Relaxed crystal structures

Ca3MoO5 (P63/mmc), relaxed in r2SCAN:
{"group": "P6_3/mmc", "cell": {"a": 7.771, "c": 4.873}, "sites": [["Ca", "6h", 0.8537, 0.7074, 0.25], ["Mo", "2c", "1/3", "2/3", 0.25], ["O", "2a", 0, 0, 0], ["O", "2d", "1/3", "2/3", 0.75], ["O", "6h", 0.1936, 0.3872, 0.25]]}

Ca3MoO5 (C2/m), relaxed in r2SCAN:
{"group": "C2/m", "cell": {"a": 5.874, "b": 15.347, "c": 5.796, "beta": 108.13}, "sites": [["Mo", "4g", 0, 0.0856, 0], ["Ca", "4g", 0, 0.3023, 0], ["Ca", "2b", 0, 0.5, 0], ["Ca", "4h", 0, 0.2083, 0.5], ["Ca", "2c", 0, 0, 0.5], ["O", "4i", 0.2257, 0, 0.2239], ["O", "8j", 0.2154, 0.1923, 0.2243], ["O", "8j", 0.2076, 0.0986, 0.787]]}

Ca3MoO5 (P21), relaxed in r2SCAN:
{"group": "P2_1", "cell": {"a": 6.547, "b": 5.606, "c": 6.941, "beta": 100.91}, "sites": [["Mo", "2a", 0.1401, 0.25, 0.1842], ["Ca", "2a", 0.3096, 0.7542, 0.0343], ["Ca", "2a", 0.9666, 0.734, 0.3556], ["Ca", "2a", 0.5692, 0.2915, 0.406], ["O", "2a", 0.982, 0.9424, 0.0586], ["O", "2a", 0.2831, 0.5596, 0.3259], ["O", "2a", 0.249, 0.0919, 0.4335], ["O", "2a", 0.4021, 0.1592, 0.0893], ["O", "2a", 0.8799, 0.3172, 0.2914]]}

Ca3MoO5 (Pnma), relaxed in r2SCAN:
{"group": "Pbnm", "cell": {"a": 5.493, "b": 5.243, "c": 16.954}, "sites": [["Mo", "4b", 0.5, 0, 0], ["Ca", "8d", 1.0242, 0.0197, 0.1146], ["Ca", "4c", -0.0328, 0.5214, 0.25], ["O", "8d", 0.6932, 0.3116, 0.0122], ["O", "8d", 0.0523, 0.485, 0.1217], ["O", "4c", 0.9542, 0.9916, 0.25]]}

Ca3MoO5 (P-1), relaxed in r2SCAN:
{"group": "P-1", "cell": {"a": 7.832, "b": 5.676, "c": 6.361, "alpha": 65.4, "beta": 74.9, "gamma": 92.09}, "sites": [["Mo", "1a", 0, 0, 0], ["Mo", "1d", 0.5, 0, 0], ["Ca", "2i", 0.2257, 0.5375, 0.9675], ["Ca", "2i", 0.1234, 0.7821, 0.4292], ["Ca", "2i", 0.3751, 0.2243, 0.5538], ["O", "2i", 0.25, 0.1131, -0.0017], ["O", "2i", 0.8941, 0.0464, 0.3032], ["O", "2i", 0.5167, 0.1612, 0.2229], ["O", "2i", 0.9854, 0.6011, 0.2212], ["O", "2i", 0.3922, 0.6586, 0.3025]]}

Ca3MoO5 (C2/c), relaxed in r2SCAN:
{"group": "I2/a", "cell": {"a": 27.096, "b": 9.305, "c": 6.702, "beta": 124.04}, "sites": [["Mo", "4a", 0, 0, 0], ["Mo", "8f", 0.2936, 0.0097, 0.0033], ["Ca", "8f", 0.3986, 0.0106, 0.0104], ["Ca", "4e", 0.25, 0.3537, 0], ["Ca", "8f", 0.3964, 0.3625, 0.0073], ["Ca", "8f", 0.5307, 0.3251, 0.9704], ["Ca", "8f", 0.6802, 0.3203, 0.0217], ["O", "4e", 0.25, 0.8234, 0], ["O", "8f", 0.2906, 0.0531, 0.2993], ["O", "8f", 0.3349, 0.1851, 0.0373], ["O", "8f", 0.3727, 0.9147, 0.2602], ["O", "8f", 0.3059, 0.9344, 0.7542], ["O", "8f", 0.448, 0.1823, 0.9373], ["O", "8f", 0.4959, 0.9414, 0.2814], ["O", "8f", 0.4254, 0.8857, 0.7764]]}

Ca2MoO4 (Pbam), relaxed in r2SCAN:
{"group": "Pbam", "cell": {"a": 5.675, "b": 9.551, "c": 3.267}, "sites": [["Ca", "4g", 0.0745, 0.3192, 0], ["Mo", "2b", 0, 0, 0.5], ["O", "4g", 0.2193, 0.0465, 0], ["O", "4h", 0.1333, 0.8061, 0.5]]}

Ca3MoO5 (P21/c), relaxed in r2SCAN:
{"group": "P2_1/c", "cell": {"a": 3.332, "b": 24.846, "c": 5.822, "beta": 89.45}, "sites": [["Mo", "4e", -0.0051, 0.1569, 0.9558], ["Ca", "4e", 0.4907, 0.2227, 0.4543], ["Ca", "4e", 0.4952, 0.0507, 0.8275], ["Ca", "4e", 0.0048, 0.0626, 0.3407], ["O", "4e", 0.5179, 0.1147, 0.1272], ["O", "4e", 0.4858, 0.1905, 0.8175], ["O", "4e", -0.0061, 0.1051, 0.6927], ["O", "4e", -0.0086, 0.2174, 0.1804], ["O", "2a", 0, 0, 0], ["O", "2d", 0.5, 0, 0.5]]}

Ca3MoO5 (P21/c), relaxed in r2SCAN:
{"group": "P2_1/c", "cell": {"a": 3.257, "b": 25.652, "c": 5.809, "beta": 89.6}, "sites": [["Mo", "4e", 0.7513, 0.1577, 0.7417], ["Ca", "4e", 0.2478, 0.2253, 0.1615], ["Ca", "4e", 0.2502, 0.0915, 0.322], ["Ca", "4e", 0.2493, 0.0448, 0.8518], ["O", "4e", 0.2654, 0.1413, 0.9608], ["O", "4e", 0.2328, 0.1752, 0.5265], ["O", "4e", 0.7462, 0.0846, 0.6178], ["O", "4e", 0.7485, 0.23, 0.872], ["O", "4e", 0.7507, 0.0436, 0.1375]]}

Ca3MoO5 (Cc), relaxed in r2SCAN:
{"group": "Cc", "cell": {"a": 3.259, "b": 25.314, "c": 5.73, "beta": 89.64}, "sites": [["Mo", "4a", 0, 0.0943, 0], ["Ca", "4a", 0.4976, 0.0254, 0.4231], ["Ca", "4a", 0.5011, 0.1608, 0.5761], ["Ca", "4a", 0.501, 0.2117, 0.1042], ["O", "4a", 0.5154, 0.1112, 0.2205], ["O", "4a", 0.4827, 0.0763, 0.7826], ["O", "4a", -0.0019, 0.1678, 0.8714], ["O", "4a", -0.0014, 0.021, 0.1322], ["O", "4a", 0.0015, 0.213, 0.3909]]}

Ca3MoO5 (P3), relaxed in r2SCAN:
{"group": "P3", "cell": {"a": 11.364, "c": 3.168}, "sites": [["Mo", "3d", 0.519, -0.0025, 0], ["Ca", "1a", 0, 0, 0.4994], ["Ca", "1b", "1/3", "2/3", 0.4951], ["Ca", "1c", "2/3", "1/3", 0.5048], ["Ca", "3d", 0.3437, 0.1187, 0.5013], ["Ca", "3d", 0.1529, 0.8154, 0.4974], ["O", "3d", 0.5134, 0.1727, 0.0042], ["O", "3d", 0.504, 0.815, -0.0019], ["O", "3d", 0.6592, 0.0538, 0.5243], ["O", "3d", 0.3849, 0.9363, 0.4852], ["O", "3d", 0.1588, 0.9839, -0.0014]]}

Ca3MoO5 (P1), relaxed in r2SCAN:
{"group": "P1", "cell": {"a": 3.293, "b": 43.312, "c": 5.754, "alpha": 88.02, "beta": 89.48, "gamma": 89.88}, "sites": [["Mo", "1a", 0, 0, 0], ["O", "1a", 0.5157, 0.0122, 0.2157], ["O", "1a", 0.4828, 0.9937, 0.7908], ["O", "1a", -0.0027, 0.0438, 0.8737], ["O", "1a", -0.0123, 0.955, 0.1379], ["Ca", "1a", 0.4984, 0.0433, 0.5862], ["Ca", "1a", 0.4829, 0.9687, 0.4414], ["Mo", "1a", -0.0008, 0.1111, 0.4858], ["O", "1a", 0.5129, 0.1002, 0.7058], ["O", "1a", 0.4818, 0.1212, 0.2686], ["O", "1a", -0.0034, 0.0683, 0.3652], ["O", "1a", -0.0048, 0.1535, 0.6102], ["Ca", "1a", 0.499, 0.0702, 0.0762], ["Ca", "1a", 0.4944, 0.1506, 0.9008], ["Mo", "1a", -0.0062, 0.22, 0.9601], ["O", "1a", 0.5093, 0.2302, 0.174], ["O", "1a", 0.4787, 0.2096, 0.7465], ["O", "1a", -0.007, 0.2626, 0.8166], ["O", "1a", -0.0049, 0.1772, 0.1043], ["Ca", "1a", 0.4943, 0.2599, 0.5272], ["Ca", "1a", 0.4936, 0.1805, 0.3928], ["Mo", "1a", -0.0082, 0.3292, 0.4314], ["O", "1a", 0.5072, 0.3187, 0.6505], ["O", "1a", 0.4757, 0.3393, 0.2124], ["O", "1a", -0.0077, 0.2864, 0.3097], ["O", "1a", -0.0098, 0.3717, 0.5532], ["Ca", "1a", 0.4937, 0.2895, 1.0196], ["Ca", "1a", 0.4891, 0.369, 0.8439], ["Mo", "1a", -0.0116, 0.4383, 0.9035], ["O", "1a", 0.5039, 0.4485, 0.1173], ["O", "1a", 0.4734, 0.4278, 0.6899], ["O", "1a", -0.0123, 0.4808, 0.7597], ["O", "1a", -0.0102, 0.3955, 0.0477], ["Ca", "1a", 0.489, 0.4782, 0.4704], ["Ca", "1a", 0.4883, 0.3987, 0.3361], ["Mo", "1a", -0.0129, 0.5475, 0.3746], ["O", "1a", 0.5019, 0.537, 0.5938], ["O", "1a", 0.4705, 0.5577, 0.1553], ["O", "1a", -0.0131, 0.5047, 0.2529], ["O", "1a", -0.0152, 0.5899, 0.4975], ["Ca", "1a", 0.4884, 0.5077, 0.963], ["Ca", "1a", 0.4834, 0.587, 0.7893], ["Mo", "1a", -0.0133, 0.6552, 0.8257], ["O", "1a", 0.5038, 0.6701, 0.0419], ["O", "1a", 0.4729, 0.6418, 0.6431], ["O", "1a", -0.0246, 0.6954, 0.6363], ["O", "1a", -0.016, 0.6147, 0.9983], ["Ca", "1a", 0.4858, 0.7084, 0.3698], ["Ca", "1a", 0.4832, 0.618, 0.2829], ["Ca", "1a", 0.465, 0.7197, 0.8651], ["O", "1a", -0.0355, 0.7422, 0.0903], ["O", "1a", 0.4708, 0.7536, 0.5682], ["Ca", "1a", 0.466, 0.7808, 0.2253], ["Ca", "1a", -0.0333, 0.7824, 0.7144], ["O", "1a", -0.0351, 0.8138, 0.3751], ["O", "1a", 0.4656, 0.8137, 0.8875], ["Ca", "1a", 0.4632, 0.8452, 0.5472], ["Ca", "1a", -0.0346, 0.8476, 0.0332], ["O", "1a", -0.0429, 0.8755, 0.6952], ["O", "1a", 0.4687, 0.8819, 0.1937], ["Ca", "1a", -0.0315, 0.9055, 0.3759], ["Ca", "1a", 0.482, 0.9245, 0.883], ["O", "1a", -0.0161, 0.9416, 0.6314]]}

Ca3MoO5 (P21/c), relaxed in r2SCAN:
{"group": "P2_1/c", "cell": {"a": 5.634, "b": 13.596, "c": 6.389, "beta": 107.96}, "sites": [["Mo", "4e", 0.0322, 0.1071, 0.8836], ["Ca", "4e", 0.0225, 0.1205, 0.3811], ["Ca", "4e", 0.4937, 0.0031, 0.7493], ["Ca", "4e", 0.5193, 0.254, 0.0044], ["O", "4e", 0.8071, 0.0372, 0.0689], ["O", "4e", 0.8354, 0.2279, 0.8424], ["O", "4e", 0.79, 0.0521, 0.589], ["O", "4e", 0.2908, 0.1483, 0.7219], ["O", "4e", 0.2949, 0.1435, 0.1675]]}

Ca3MoO5 (P21/c), relaxed in r2SCAN:
{"group": "P2_1/c", "cell": {"a": 5.606, "b": 13.537, "c": 6.419, "beta": 106.25}, "sites": [["Mo", "4e", 0.0288, 0.1044, 0.1316], ["Ca", "4e", 0.025, 0.1215, 0.6273], ["Ca", "2b", 0.5, 0, 0], ["Ca", "2d", 0.5, 0, 0.5], ["Ca", "4e", 0.5229, 0.2433, 0.2452], ["O", "4e", 0.7956, 0.0418, 0.8276], ["O", "4e", 0.8332, 0.2255, 0.0738], ["O", "4e", 0.7995, 0.0487, 0.308], ["O", "4e", 0.3016, 0.1479, 0.4289], ["O", "4e", 0.2764, 0.1415, 0.9782]]}

Ca3MoO5 (P-1), relaxed in r2SCAN:
{"group": "P-1", "cell": {"a": 3.259, "b": 25.321, "c": 5.728, "alpha": 90.01, "beta": 89.64, "gamma": 90}, "sites": [["Mo", "1a", 0, 0, 0], ["Mo", "1e", 0.5, 0.5, 0], ["Mo", "2i", 0.5016, 0.3118, 0.4997], ["Ca", "2i", 0.5023, 0.0671, 0.5767], ["Ca", "2i", 0.5024, 0.1176, 0.1039], ["Ca", "2i", 0.0024, 0.1944, 0.6039], ["Ca", "2i", 0.0025, 0.2451, 0.0759], ["Ca", "2i", -0.001, 0.3805, 0.9232], ["Ca", "2i", -0.0011, 0.4317, 0.424], ["O", "2i", 0.5165, 0.0172, 0.2196], ["O", "2i", -0.0003, 0.0737, 0.8717], ["O", "2i", 0.0028, 0.1192, 0.3908], ["O", "2i", 0.5029, 0.1929, 0.8906], ["O", "2i", 0.4995, 0.2382, 0.3712], ["O", "2i", 0.0168, 0.2948, 0.7204], ["O", "2i", 0.9842, 0.3296, 0.2824], ["O", "2i", 0.4999, 0.3851, 0.6322], ["O", "2i", 0.5001, 0.4269, 0.1326], ["O", "2i", 0.9838, 0.4824, 0.7816]]}

Ca3MoO5 (C2/c), relaxed in r2SCAN:
{"group": "C2/c", "cell": {"a": 3.18, "b": 10.724, "c": 13.744, "beta": 89.45}, "sites": [["Mo", "4a", 0, 0, 0], ["Ca", "8f", 0.0039, 0.2635, 0.1132], ["Ca", "4e", 0, 0.5226, 0.25], ["O", "4e", 0, 0.1677, 0.25], ["O", "8f", 0.0173, 0.3792, 0.5407], ["O", "8f", 0.002, 0.0795, 0.6313]]}

Ca3SnO5 (Cmc21), no spin, relaxed in r2SCAN:
{"group": "Cmc2_1", "cell": {"a": 3.26, "b": 25.663, "c": 5.777}, "sites": [["Ca", "4a", 0, 0.0255, 0], ["Ca", "4a", 0, 0.1621, 0.1438], ["Ca", "4a", 0, 0.2122, 0.6727], ["Sn", "4a", 0, 0.4053, 0.0719], ["O", "4a", 0, 0.0761, 0.3452], ["O", "4a", 0, 0.1123, 0.8001], ["O", "4a", 0, 0.2862, 0.4592], ["O", "4a", 0, 0.3318, 0.9407], ["O", "4a", 0, 0.4784, 0.2061]]}

Ca3SnO5 (P21/c), no spin, relaxed in r2SCAN:
{"group": "P2_1/c", "cell": {"a": 5.668, "b": 13.742, "c": 6.467, "beta": 106.39}, "sites": [["Sn", "4e", 0.0284, 0.1071, 0.1345], ["Ca", "4e", 0.0275, 0.1225, 0.6309], ["Ca", "2b", 0.5, 0, 0], ["Ca", "2d", 0.5, 0, 0.5], ["Ca", "4e", 0.5293, 0.2384, 0.2474], ["O", "4e", 0.8053, 0.0394, 0.8353], ["O", "4e", 0.8266, 0.2311, 0.0695], ["O", "4e", 0.7908, 0.0529, 0.3086], ["O", "4e", 0.2964, 0.1429, 0.4251], ["O", "4e", 0.2825, 0.1433, 0.9717]]}

Ca3MoO5 (C2/m), relaxed in r2SCAN:
{"group": "C2/m", "cell": {"a": 12.115, "b": 6.826, "c": 11.602, "beta": 90.18}, "sites": [["Ca", "4g", 0, 0.2487, 0], ["Ca", "4i", 0.0824, 0, 0.2391], ["Ca", "4i", 0.2495, 0, 0.0007], ["Ca", "4i", 0.416, 0, 0.7684], ["Ca", "8j", 0.1629, 0.2505, 0.7622], ["Mo", "4h", 0, 0.3224, 0.5], ["Mo", "4i", 0.269, 0, 0.5013], ["O", "4i", 0.0832, 0, 0.8806], ["O", "4i", 0.2466, 0, 0.343], ["O", "4i", 0.2507, 0, 0.6594], ["O", "4i", 0.416, 0, 0.117], ["O", "8j", 0.0024, 0.2569, 0.3364], ["O", "8j", 0.1525, 0.2399, 0.5056], ["O", "8j", 0.168, 0.2488, 0.1177]]}

Ca3TiO5 (C2/m), no spin, relaxed in r2SCAN:
{"group": "C2/m", "cell": {"a": 12.446, "b": 6.94, "c": 11.388, "beta": 90.24}, "sites": [["Ca", "4g", 0, 0.2457, 0], ["Ca", "4i", 0.0929, 0, 0.2381], ["Ca", "4i", 0.2513, 0, 0.0012], ["Ca", "4i", 0.4163, 0, 0.7756], ["Ca", "8j", 0.1632, 0.2473, 0.7546], ["Ti", "4h", 0, 0.2547, 0.5], ["Ti", "4i", 0.2384, 0, 0.5041], ["O", "4i", 0.0785, 0, 0.8736], ["O", "4i", 0.2649, 0, 0.3442], ["O", "4i", 0.2706, 0, 0.661], ["O", "4i", 0.4155, 0, 0.1141], ["O", "8j", 0.0063, 0.2711, 0.3395], ["O", "8j", 0.1452, 0.2026, 0.5107], ["O", "8j", 0.1677, 0.2432, 0.1168]]}

Ca3TiO5 (Cc), no spin, relaxed in r2SCAN:
{"group": "Cc", "cell": {"a": 3.241, "b": 25.065, "c": 5.744, "beta": 89.99}, "sites": [["Ti", "4a", 0, 0.0938, 0], ["Ca", "4a", 0.4105, 0.0245, 0.415], ["Ca", "4a", 0.4127, 0.1604, 0.5818], ["Ca", "4a", 0.415, 0.2104, 0.1098], ["O", "4a", 0.3873, 0.1114, 0.2251], ["O", "4a", 0.3826, 0.0748, 0.7746], ["O", "4a", -0.0884, 0.1642, 0.88], ["O", "4a", -0.0925, 0.0237, 0.1209], ["O", "4a", -0.0881, 0.2136, 0.3976]]}

Ca3MoO5 (C2/m), relaxed in HSE06:
{"group": "C2/m", "cell": {"a": 12.077, "b": 6.828, "c": 11.612, "beta": 90.14}, "sites": [["Ca", "4g", 0, 0.2487, 0], ["Ca", "4i", 0.0818, 0, 0.2401], ["Ca", "4i", 0.2494, 0, 0.0008], ["Ca", "4i", 0.4162, 0, 0.7681], ["Ca", "8j", 0.1629, 0.2506, 0.7621], ["Mo", "4h", 0, 0.3238, 0.5], ["Mo", "4i", 0.2687, 0, 0.501], ["O", "4i", 0.0831, 0, 0.8802], ["O", "4i", 0.2467, 0, 0.3444], ["O", "4i", 0.2499, 0, 0.6573], ["O", "4i", 0.416, 0, 0.1169], ["O", "8j", 0.002, 0.2583, 0.3372], ["O", "8j", 0.1518, 0.2416, 0.5043], ["O", "8j", 0.168, 0.2487, 0.1181]]}

Ca3MoO5 (Cc), relaxed in HSE06:
{"group": "Cc", "cell": {"a": 3.249, "b": 25.406, "c": 5.729, "beta": 89.57}, "sites": [["Mo", "4a", 0, 0.0942, 0], ["Ca", "4a", 0.4973, 0.0253, 0.4235], ["Ca", "4a", 0.5012, 0.1607, 0.5752], ["Ca", "4a", 0.501, 0.2115, 0.1033], ["O", "4a", 0.5168, 0.1109, 0.2198], ["O", "4a", 0.4808, 0.0765, 0.7826], ["O", "4a", -0.0021, 0.167, 0.8719], ["O", "4a", -0.0016, 0.0216, 0.1314], ["O", "4a", 0.0015, 0.2132, 0.391]]}
